Relaxed structures from a DFT study of O at the Σ9 (114)[1-10] symmetric tilt grain boundary in fcc Cu

They can include metastable forms and reference structures, such as a clean host or a free molecule. Learned potentials proposed many of the starting structures, and made any amorphous part.

A slab (Cu216O), relaxed in r2SCAN with the first 32 atoms held:
217
Lattice="10.1135 0 0 5.0567 10.727 0 0 0 35.8" pbc="T T F"
Cu 0.633 1.252 16.306
Cu 3.161 1.252 16.306
Cu 5.69 1.252 16.306
Cu 8.218 1.252 16.306
Cu 4.426 5.955 16.878
Cu 6.954 5.955 16.878
Cu 9.482 5.955 16.878
Cu 12.01 5.955 16.878
Cu 6.954 10.02 17.302
Cu 9.482 10.02 17.302
Cu 12.01 10.02 17.302
Cu 14.539 10.02 17.302
Cu 1.897 2.639 17.849
Cu 4.426 2.639 17.849
Cu 6.954 2.639 17.849
Cu 9.482 2.639 17.849
Cu 5.69 8.003 17.95
Cu 8.218 8.003 17.95
Cu 10.746 8.003 17.95
Cu 13.274 8.003 17.95
Cu 3.161 4.656 18.496
Cu 5.69 4.656 18.496
Cu 8.218 4.656 18.496
Cu 10.746 4.656 18.496
Cu 0.633 0.592 18.92
Cu 3.161 0.592 18.92
Cu 5.69 0.592 18.92
Cu 8.218 0.592 18.92
Cu 4.426 6.616 19.492
Cu 6.954 6.616 19.492
Cu 9.482 6.616 19.492
Cu 12.01 6.616 19.492
O 12.003 9.394 5.784
Cu 10.673 8.241 6.385
Cu 13.337 8.244 6.385
Cu 5.704 8.247 6.505
Cu 8.193 8.247 6.505
Cu 4.421 6.106 6.956
Cu 6.949 6.075 6.953
Cu 9.478 6.105 6.957
Cu 12.007 6.069 6.973
Cu 12.006 10.399 7.389
Cu 6.949 10.281 7.482
Cu 9.437 10.305 7.499
Cu 14.575 10.306 7.5
Cu 3.159 4.05 7.913
Cu 5.683 4.057 7.915
Cu 8.212 4.057 7.916
Cu 10.738 4.051 7.913
Cu 4.4 8.003 8.515
Cu 6.948 8.002 8.55
Cu 9.496 8.003 8.515
Cu 12.005 8.001 8.514
Cu 3.154 1.514 8.596
Cu 5.688 1.521 8.599
Cu 8.209 1.521 8.601
Cu 10.743 1.514 8.595
Cu 4.414 5.662 9.342
Cu 6.947 5.664 9.341
Cu 9.48 5.662 9.343
Cu 12.004 5.66 9.346
Cu 5.68 9.884 9.597
Cu 8.219 9.884 9.597
Cu 10.758 9.9 9.56
Cu 13.254 9.9 9.56
Cu 1.891 3.26 9.957
Cu 4.419 3.264 9.954
Cu 6.948 3.268 9.964
Cu 9.477 3.264 9.954
Cu 5.678 7.438 10.58
Cu 8.219 7.438 10.58
Cu 10.743 7.444 10.576
Cu 13.268 7.444 10.575
Cu 1.895 0.957 10.785
Cu 4.423 0.959 10.78
Cu 6.951 0.96 10.78
Cu 9.48 0.96 10.779
Cu 3.156 5.005 11.404
Cu 5.685 5.009 11.402
Cu 8.214 5.009 11.402
Cu 10.743 5.005 11.404
Cu 4.415 9.295 11.655
Cu 6.952 9.289 11.661
Cu 9.489 9.294 11.655
Cu 12.009 9.295 11.653
Cu 3.162 2.698 12.148
Cu 5.688 2.699 12.146
Cu 8.22 2.699 12.145
Cu 10.747 2.698 12.149
Cu 4.422 6.782 12.63
Cu 6.952 6.782 12.629
Cu 9.484 6.782 12.63
Cu 12.01 6.782 12.627
Cu 0.633 0.363 12.879
Cu 3.165 0.364 12.878
Cu 5.693 0.367 12.876
Cu 8.219 0.366 12.876
Cu 4.429 4.416 13.566
Cu 6.956 4.416 13.568
Cu 9.481 4.416 13.566
Cu 12.012 4.416 13.571
Cu 5.689 8.623 13.685
Cu 8.222 8.623 13.685
Cu 10.75 8.624 13.686
Cu 13.275 8.623 13.687
Cu 1.9 2.117 14.311
Cu 4.428 2.119 14.317
Cu 6.957 2.121 14.316
Cu 9.485 2.119 14.316
Cu 3.163 6.212 14.73
Cu 5.692 6.211 14.73
Cu 8.22 6.211 14.73
Cu 10.748 6.212 14.73
Cu 6.958 10.4 14.883
Cu 9.488 10.401 14.883
Cu 12.014 10.403 14.883
Cu 14.54 10.402 14.884
Cu 4.427 8.119 15.765
Cu 6.956 8.118 15.764
Cu 9.484 8.118 15.764
Cu 12.012 8.118 15.766
Cu 3.162 3.864 15.869
Cu 5.689 3.864 15.874
Cu 8.217 3.863 15.873
Cu 10.746 3.863 15.868
Cu 4.426 9.225 19.929
Cu 6.954 9.224 19.929
Cu 9.482 9.225 19.928
Cu 12.011 9.225 19.93
Cu 3.163 2.753 20.033
Cu 5.692 2.753 20.032
Cu 8.22 2.753 20.032
Cu 10.749 2.753 20.033
Cu 3.165 5.036 20.915
Cu 5.693 5.036 20.915
Cu 8.221 5.036 20.915
Cu 10.75 5.036 20.915
Cu 1.899 0.843 21.069
Cu 4.427 0.844 21.068
Cu 6.956 0.844 21.069
Cu 9.485 0.844 21.068
Cu 5.693 7.477 21.487
Cu 8.221 7.477 21.487
Cu 10.749 7.479 21.486
Cu 13.278 7.478 21.486
Cu 1.9 3.254 22.11
Cu 4.428 3.254 22.11
Cu 6.956 3.253 22.11
Cu 9.485 3.254 22.11
Cu 5.692 9.774 22.233
Cu 8.22 9.774 22.233
Cu 10.748 9.774 22.233
Cu 13.277 9.775 22.233
Cu 4.428 5.723 22.924
Cu 6.956 5.723 22.924
Cu 9.485 5.723 22.923
Cu 12.013 5.723 22.923
Cu 3.161 1.409 23.17
Cu 5.689 1.409 23.169
Cu 8.218 1.41 23.169
Cu 10.746 1.41 23.17
Cu 4.426 8.054 23.657
Cu 6.955 8.054 23.657
Cu 9.483 8.055 23.657
Cu 12.012 8.055 23.656
Cu 3.16 3.919 24.139
Cu 5.689 3.92 24.138
Cu 8.217 3.92 24.138
Cu 10.746 3.919 24.139
Cu 6.95 10.36 24.401
Cu 9.478 10.359 24.402
Cu 12.007 10.36 24.401
Cu 14.535 10.359 24.401
Cu 3.159 6.315 25.025
Cu 5.688 6.315 25.025
Cu 8.217 6.315 25.024
Cu 10.745 6.315 25.024
Cu 1.892 2.063 25.217
Cu 4.421 2.063 25.217
Cu 6.949 2.063 25.216
Cu 9.477 2.063 25.217
Cu 5.684 8.616 25.854
Cu 8.213 8.615 25.854
Cu 10.741 8.615 25.854
Cu 13.269 8.616 25.854
Cu 4.422 4.52 26.211
Cu 6.95 4.52 26.211
Cu 9.478 4.52 26.211
Cu 12.007 4.52 26.211
Cu 0.626 0.288 26.464
Cu 3.155 0.287 26.464
Cu 5.683 0.288 26.464
Cu 8.211 0.288 26.464
Cu 4.42 6.865 27.219
Cu 6.948 6.864 27.219
Cu 9.476 6.864 27.22
Cu 12.005 6.865 27.22
Cu 3.156 2.632 27.262
Cu 5.685 2.632 27.262
Cu 8.213 2.632 27.262
Cu 10.741 2.632 27.262
Cu 6.949 9.41 27.896
Cu 9.477 9.409 27.896
Cu 12.006 9.41 27.896
Cu 14.534 9.41 27.896
Cu 3.156 4.916 28.325
Cu 5.685 4.916 28.325
Cu 8.213 4.916 28.325
Cu 10.742 4.916 28.325
Cu 0.63 0.726 28.852
Cu 3.158 0.726 28.851
Cu 5.687 0.726 28.851
Cu 8.215 0.726 28.851
Cu 1.893 2.899 29.302
Cu 4.421 2.899 29.302
Cu 6.95 2.899 29.302
Cu 9.478 2.899 29.302

A slab (Cu216O), relaxed in r2SCAN with the first 32 atoms held:
217
Lattice="10.1135 0 0 5.0567 10.727 0 0 0 35.8" pbc="T T F"
Cu 0.633 1.252 16.306
Cu 3.161 1.252 16.306
Cu 5.69 1.252 16.306
Cu 8.218 1.252 16.306
Cu 4.426 5.955 16.878
Cu 6.954 5.955 16.878
Cu 9.482 5.955 16.878
Cu 12.01 5.955 16.878
Cu 6.954 10.02 17.302
Cu 9.482 10.02 17.302
Cu 12.01 10.02 17.302
Cu 14.539 10.02 17.302
Cu 1.897 2.639 17.849
Cu 4.426 2.639 17.849
Cu 6.954 2.639 17.849
Cu 9.482 2.639 17.849
Cu 5.69 8.003 17.95
Cu 8.218 8.003 17.95
Cu 10.746 8.003 17.95
Cu 13.274 8.003 17.95
Cu 3.161 4.656 18.496
Cu 5.69 4.656 18.496
Cu 8.218 4.656 18.496
Cu 10.746 4.656 18.496
Cu 0.633 0.592 18.92
Cu 3.161 0.592 18.92
Cu 5.69 0.592 18.92
Cu 8.218 0.592 18.92
Cu 4.426 6.616 19.492
Cu 6.954 6.616 19.492
Cu 9.482 6.616 19.492
Cu 12.01 6.616 19.492
Cu 5.681 8.276 6.5
Cu 8.209 8.276 6.499
Cu 10.737 8.276 6.5
Cu 13.266 8.276 6.499
Cu 4.417 6.103 6.949
Cu 6.945 6.103 6.949
Cu 9.474 6.103 6.949
Cu 12.002 6.103 6.949
Cu 6.945 10.293 7.475
Cu 9.473 10.293 7.475
Cu 12.002 10.292 7.475
Cu 14.53 10.292 7.475
Cu 3.151 4.059 7.903
Cu 5.68 4.059 7.903
Cu 8.208 4.059 7.904
Cu 10.737 4.059 7.904
Cu 4.416 8.008 8.54
Cu 6.945 8.008 8.54
Cu 9.473 8.008 8.54
Cu 12.001 8.008 8.54
Cu 3.152 1.514 8.579
Cu 5.68 1.513 8.58
Cu 8.208 1.514 8.579
Cu 10.737 1.513 8.579
Cu 4.415 5.662 9.336
Cu 6.943 5.662 9.337
Cu 9.471 5.662 9.337
Cu 12 5.663 9.336
Cu 5.682 9.895 9.589
Cu 8.211 9.896 9.589
Cu 10.739 9.895 9.589
Cu 13.267 9.895 9.589
Cu 1.887 3.263 9.945
Cu 4.416 3.263 9.945
Cu 6.944 3.263 9.945
Cu 9.473 3.263 9.945
Cu 5.681 7.436 10.584
Cu 8.209 7.436 10.585
Cu 10.738 7.436 10.584
Cu 13.266 7.436 10.585
Cu 1.892 0.963 10.774
Cu 4.421 0.963 10.775
Cu 6.949 0.962 10.775
Cu 9.477 0.963 10.774
Cu 3.153 5.004 11.399
Cu 5.682 5.004 11.398
Cu 8.21 5.004 11.398
Cu 10.738 5.005 11.398
Cu 4.421 9.293 11.661
Cu 6.95 9.293 11.661
Cu 9.478 9.292 11.661
Cu 12.007 9.292 11.661
Cu 3.159 2.699 12.143
Cu 5.688 2.699 12.143
Cu 8.216 2.699 12.143
Cu 10.744 2.699 12.143
Cu 4.422 6.779 12.631
Cu 6.95 6.779 12.631
Cu 9.479 6.779 12.631
Cu 12.007 6.779 12.631
Cu 0.633 0.368 12.875
Cu 3.161 0.367 12.875
Cu 5.69 0.367 12.876
Cu 8.218 0.367 12.875
Cu 4.424 4.416 13.567
Cu 6.953 4.416 13.567
Cu 9.481 4.416 13.567
Cu 12.009 4.416 13.567
Cu 5.689 8.622 13.688
Cu 8.217 8.622 13.689
Cu 10.746 8.622 13.689
Cu 13.275 8.622 13.689
Cu 1.899 2.119 14.314
Cu 4.427 2.119 14.313
Cu 6.955 2.119 14.314
Cu 9.484 2.119 14.314
Cu 3.161 6.211 14.731
Cu 5.689 6.211 14.731
Cu 8.218 6.211 14.73
Cu 10.746 6.211 14.731
Cu 6.955 10.402 14.882
Cu 9.484 10.402 14.882
Cu 12.013 10.402 14.882
Cu 14.541 10.402 14.882
Cu 4.425 8.118 15.766
Cu 6.952 8.118 15.766
Cu 9.481 8.119 15.767
Cu 12.009 8.119 15.766
Cu 3.159 3.863 15.87
Cu 5.688 3.863 15.871
Cu 8.216 3.863 15.872
Cu 10.744 3.863 15.871
Cu 4.426 9.226 19.927
Cu 6.954 9.226 19.928
Cu 9.481 9.227 19.925
Cu 12.011 9.228 19.924
Cu 3.163 2.755 20.033
Cu 5.693 2.756 20.032
Cu 8.221 2.755 20.034
Cu 10.748 2.756 20.032
Cu 3.162 5.039 20.916
Cu 5.691 5.041 20.921
Cu 8.22 5.038 20.916
Cu 10.747 5.038 20.918
Cu 1.896 0.846 21.067
Cu 4.426 0.849 21.067
Cu 6.955 0.848 21.066
Cu 9.485 0.846 21.066
Cu 5.69 7.481 21.487
Cu 8.22 7.479 21.486
Cu 10.748 7.482 21.484
Cu 13.276 7.481 21.485
Cu 1.898 3.257 22.112
Cu 4.426 3.258 22.11
Cu 6.953 3.259 22.109
Cu 9.483 3.258 22.111
Cu 5.689 9.777 22.234
Cu 8.217 9.777 22.229
Cu 10.746 9.78 22.224
Cu 13.275 9.778 22.229
Cu 4.418 5.728 22.93
Cu 6.959 5.73 22.93
Cu 9.484 5.725 22.928
Cu 12.008 5.724 22.928
Cu 3.158 1.413 23.165
Cu 5.687 1.417 23.167
Cu 8.216 1.413 23.166
Cu 10.743 1.415 23.169
Cu 9.473 8.058 23.648
Cu 12.014 8.058 23.648
Cu 4.423 8.059 23.658
Cu 6.952 8.06 23.658
Cu 3.157 3.923 24.138
Cu 5.687 3.927 24.139
Cu 8.215 3.925 24.139
Cu 10.743 3.918 24.145
Cu 6.948 10.367 24.401
Cu 9.47 10.372 24.397
Cu 12.009 10.373 24.397
Cu 14.532 10.367 24.403
Cu 3.145 6.324 25.048
Cu 5.686 6.32 25.015
Cu 8.226 6.323 25.046
Cu 10.742 6.325 25.033
Cu 1.897 2.061 25.219
Cu 4.418 2.069 25.215
Cu 6.948 2.069 25.215
Cu 9.468 2.061 25.219
Cu 10.739 8.655 25.763
Cu 5.682 8.619 25.851
Cu 8.213 8.624 25.851
Cu 13.265 8.625 25.852
Cu 4.421 4.526 26.208
Cu 6.947 4.526 26.208
Cu 9.479 4.525 26.218
Cu 12.003 4.526 26.22
Cu 0.624 0.294 26.457
Cu 3.171 0.277 26.481
Cu 5.681 0.292 26.469
Cu 8.19 0.279 26.481
Cu 4.427 6.862 27.211
Cu 6.937 6.862 27.211
Cu 3.157 2.631 27.259
Cu 5.683 2.649 27.26
Cu 8.208 2.632 27.26
Cu 10.739 2.616 27.262
Cu 9.448 6.84 27.265
Cu 12.03 6.84 27.267
Cu 6.936 9.421 27.889
Cu 14.54 9.422 27.889
Cu 9.441 9.427 27.984
Cu 12.034 9.427 27.982
O 10.738 7.997 28.249
Cu 10.739 4.843 28.345
Cu 3.169 4.89 28.332
Cu 5.683 4.921 28.33
Cu 8.197 4.89 28.332
Cu 0.626 0.72 28.86
Cu 3.15 0.734 28.853
Cu 8.215 0.734 28.854
Cu 5.683 0.776 28.853
Cu 1.895 2.878 29.31
Cu 4.418 2.907 29.309
Cu 6.948 2.907 29.309
Cu 9.471 2.878 29.311

A slab (Cu216O), relaxed in r2SCAN with the first 32 atoms held:
217
Lattice="10.1135 0 0 5.0567 10.727 0 0 0 35.8" pbc="T T F"
Cu 0.633 1.252 16.306
Cu 3.161 1.252 16.306
Cu 5.69 1.252 16.306
Cu 8.218 1.252 16.306
Cu 4.426 5.955 16.878
Cu 6.954 5.955 16.878
Cu 9.482 5.955 16.878
Cu 12.01 5.955 16.878
Cu 6.954 10.02 17.302
Cu 9.482 10.02 17.302
Cu 12.01 10.02 17.302
Cu 14.539 10.02 17.302
Cu 1.897 2.639 17.849
Cu 4.426 2.639 17.849
Cu 6.954 2.639 17.849
Cu 9.482 2.639 17.849
Cu 5.69 8.003 17.95
Cu 8.218 8.003 17.95
Cu 10.746 8.003 17.95
Cu 13.274 8.003 17.95
Cu 3.161 4.656 18.496
Cu 5.69 4.656 18.496
Cu 8.218 4.656 18.496
Cu 10.746 4.656 18.496
Cu 0.633 0.592 18.92
Cu 3.161 0.592 18.92
Cu 5.69 0.592 18.92
Cu 8.218 0.592 18.92
Cu 4.426 6.616 19.492
Cu 6.954 6.616 19.492
Cu 9.482 6.616 19.492
Cu 12.01 6.616 19.492
O 10.737 6.702 5.71
Cu 10.738 8.422 6.432
Cu 5.681 8.294 6.514
Cu 8.162 8.34 6.511
Cu 13.312 8.339 6.511
Cu 9.408 6.007 6.838
Cu 12.068 6.008 6.838
Cu 4.431 6.113 6.973
Cu 6.931 6.113 6.973
Cu 6.946 10.319 7.488
Cu 9.482 10.321 7.479
Cu 11.992 10.321 7.479
Cu 14.529 10.319 7.488
Cu 10.737 4.009 7.935
Cu 3.167 4.063 7.914
Cu 5.68 4.051 7.918
Cu 8.193 4.062 7.914
Cu 9.474 8.002 8.509
Cu 12 8.003 8.509
Cu 3.154 1.53 8.591
Cu 5.68 1.531 8.596
Cu 8.207 1.53 8.592
Cu 10.737 1.512 8.597
Cu 4.415 8.017 8.552
Cu 6.946 8.017 8.552
Cu 4.416 5.668 9.345
Cu 6.942 5.668 9.345
Cu 9.467 5.672 9.29
Cu 12.006 5.672 9.29
Cu 5.682 9.901 9.601
Cu 8.214 9.899 9.587
Cu 10.738 9.882 9.578
Cu 13.263 9.899 9.587
Cu 1.892 3.272 9.954
Cu 4.419 3.265 9.965
Cu 6.942 3.265 9.965
Cu 9.469 3.273 9.954
Cu 5.681 7.442 10.589
Cu 8.219 7.439 10.579
Cu 10.738 7.437 10.566
Cu 13.256 7.439 10.58
Cu 1.894 0.966 10.782
Cu 4.425 0.957 10.775
Cu 6.943 0.957 10.774
Cu 9.474 0.967 10.782
Cu 3.149 5.01 11.397
Cu 5.683 5.007 11.402
Cu 8.215 5.011 11.396
Cu 10.738 5.021 11.372
Cu 4.416 9.295 11.662
Cu 6.954 9.295 11.662
Cu 9.481 9.292 11.66
Cu 12.003 9.293 11.659
Cu 3.16 2.701 12.144
Cu 8.214 2.702 12.143
Cu 10.744 2.709 12.139
Cu 5.687 2.696 12.155
Cu 4.418 6.781 12.63
Cu 6.954 6.781 12.63
Cu 9.482 6.784 12.629
Cu 12.003 6.783 12.629
Cu 0.632 0.371 12.876
Cu 3.164 0.37 12.877
Cu 5.689 0.366 12.881
Cu 8.214 0.37 12.878
Cu 4.425 4.418 13.569
Cu 6.952 4.418 13.569
Cu 9.482 4.421 13.556
Cu 12.008 4.421 13.557
Cu 5.689 8.623 13.685
Cu 8.22 8.624 13.688
Cu 10.747 8.625 13.69
Cu 13.272 8.624 13.689
Cu 1.896 2.124 14.313
Cu 4.425 2.122 14.317
Cu 6.958 2.121 14.317
Cu 9.485 2.124 14.312
Cu 3.16 6.212 14.731
Cu 5.69 6.214 14.73
Cu 8.22 6.213 14.73
Cu 10.747 6.21 14.73
Cu 6.955 10.403 14.88
Cu 9.484 10.402 14.885
Cu 12.012 10.403 14.885
Cu 14.54 10.404 14.881
Cu 4.425 8.12 15.765
Cu 6.954 8.12 15.764
Cu 9.483 8.118 15.767
Cu 12.01 8.119 15.767
Cu 3.159 3.865 15.871
Cu 5.689 3.864 15.873
Cu 8.219 3.865 15.87
Cu 10.746 3.866 15.87
Cu 4.425 9.228 19.927
Cu 6.952 9.228 19.928
Cu 9.481 9.228 19.927
Cu 12.009 9.229 19.927
Cu 3.16 2.756 20.032
Cu 5.689 2.756 20.033
Cu 8.217 2.756 20.033
Cu 10.746 2.756 20.033
Cu 3.162 5.041 20.916
Cu 5.691 5.041 20.916
Cu 8.219 5.041 20.916
Cu 10.748 5.041 20.916
Cu 1.896 0.85 21.067
Cu 4.425 0.85 21.066
Cu 6.953 0.85 21.066
Cu 9.482 0.85 21.067
Cu 5.691 7.486 21.485
Cu 8.219 7.486 21.484
Cu 10.748 7.486 21.483
Cu 13.276 7.486 21.483
Cu 1.896 3.262 22.11
Cu 4.425 3.263 22.11
Cu 6.953 3.263 22.11
Cu 9.482 3.262 22.11
Cu 5.688 9.783 22.232
Cu 8.217 9.783 22.231
Cu 10.745 9.783 22.231
Cu 13.274 9.783 22.231
Cu 4.424 5.736 22.922
Cu 6.953 5.736 22.922
Cu 9.481 5.736 22.922
Cu 12.01 5.736 22.922
Cu 3.158 1.419 23.166
Cu 5.686 1.419 23.166
Cu 8.214 1.42 23.166
Cu 10.743 1.419 23.168
Cu 4.422 8.068 23.655
Cu 6.952 8.068 23.655
Cu 9.48 8.068 23.654
Cu 12.008 8.068 23.654
Cu 3.156 3.935 24.137
Cu 5.685 3.935 24.137
Cu 8.213 3.935 24.137
Cu 10.742 3.935 24.137
Cu 6.946 10.373 24.4
Cu 9.474 10.373 24.399
Cu 12.002 10.373 24.399
Cu 14.53 10.373 24.399
Cu 3.155 6.332 25.023
Cu 5.684 6.333 25.023
Cu 8.213 6.333 25.023
Cu 10.741 6.333 25.023
Cu 1.888 2.079 25.213
Cu 4.416 2.079 25.212
Cu 6.945 2.079 25.212
Cu 9.473 2.079 25.212
Cu 5.679 8.633 25.852
Cu 8.208 8.633 25.852
Cu 10.736 8.633 25.852
Cu 13.264 8.633 25.852
Cu 4.417 4.539 26.208
Cu 6.945 4.54 26.208
Cu 9.473 4.539 26.208
Cu 12.002 4.539 26.208
Cu 0.621 0.306 26.461
Cu 3.15 0.306 26.461
Cu 5.678 0.306 26.46
Cu 8.206 0.306 26.461
Cu 4.415 6.885 27.218
Cu 6.943 6.885 27.218
Cu 9.471 6.885 27.218
Cu 12 6.885 27.218
Cu 3.151 2.652 27.257
Cu 5.68 2.652 27.256
Cu 8.208 2.652 27.257
Cu 10.736 2.652 27.256
Cu 6.943 9.43 27.894
Cu 9.472 9.43 27.894
Cu 12 9.431 27.894
Cu 14.528 9.43 27.893
Cu 3.151 4.937 28.322
Cu 5.68 4.937 28.322
Cu 8.208 4.937 28.322
Cu 10.736 4.937 28.321
Cu 0.623 0.748 28.848
Cu 3.151 0.748 28.848
Cu 5.68 0.748 28.848
Cu 8.208 0.748 28.848
Cu 1.887 2.92 29.296
Cu 4.416 2.921 29.296
Cu 6.944 2.921 29.297
Cu 9.472 2.921 29.297
